Computed properties of KRbNa2ZrTe4 (P2)

KRbNa2ZrTe4 was modelled from Rb2Li2ZrTe4 (C222; itself a constructed crystal) by replacing 50% of the Rb by K in an ordered pattern, then replacing Li by Na.

The geometry is from HSE06 (our DFT code, 420 eV cutoff) under symmetry constraints. Values from r2SCAN (our DFT code) and the machine-learned potential SevenNet-l3i5 follow a separate relaxation.

Computing times, on virtual CPUs of a shared AMD EPYC server
Method | k-points | One run
HSE06 (our DFT code) | 3×3×3 | 1.7 min on 2 CPUs
r2SCAN (our DFT code) | 4×4×4 | 2.3 min on 1 CPU
revTPSS (VASP) | 4×4×4 | not given
DD-RSH-CAM (VASP) | 2×2×2 | not given
SevenNet-l3i5 | n/a | under 1 s on 1 CPU
One run is the wall time to compute the 9-atom cell from scratch, at fixed geometry with those k-points, plus any analysis of its bands, orbitals and charges, which differs between methods. One run of DD-RSH-CAM (VASP) leaves out the run for its permittivity. Semilocal runs correct the energies, forces and stresses of HSE06 (our DFT code) for a coarse k-mesh, and a single run's time leaves them out.

A machine-learned potential finds that this structure, once disturbed, distorts and gains at least 14 meV per atom. Spin-orbit coupling is left out of the properties listed below, though the crystal holds Te. The HSE06 k-mesh is coarse, which can put its gap about 0.05 eV off.

The crystal is monoclinic (P2). Its primitive cell in JSON:
{"lattice_angstrom": [[3.1688, -7.3729, 0.0], [4.0968, 7.7938, 0.0], [0.0, 0.0, 7.2441]], "species": ["Na", "Na", "K", "Rb", "Zr", "Te", "Te", "Te", "Te"], "fractional": [[0.0, 0.0, 0.0278], [0.5, 0.5, 0.5036], [0.0, 0.5, 0.1884], [0.5, 0.0, 0.7594], [0.5, 0.5, 0.0032], [0.8536, 0.6423, 0.7912], [0.1464, 0.3577, 0.7912], [0.5645, 0.7916, 0.2175], [0.4355, 0.2084, 0.2175]]}

At 0 K, HSE06 finds a vibration that is very soft or unstable.

Method | Band gap (eV) | Formation energy (eV/atom) | Volume per atom (Å³) | Harmonic-mean electron mass (m_e)
HSE06 | 2.61 | −1.095 | 44.19 | n/a
r2SCAN | 2.09 | −1.149 | 42.96 | 1.282
SevenNet-l3i5 | n/a | −0.962 | 46.37 | n/a

In HSE06 the gap is direct. The hybrid DD-RSH-CAM in the program VASP disagrees on the band gap, giving 3.59 eV.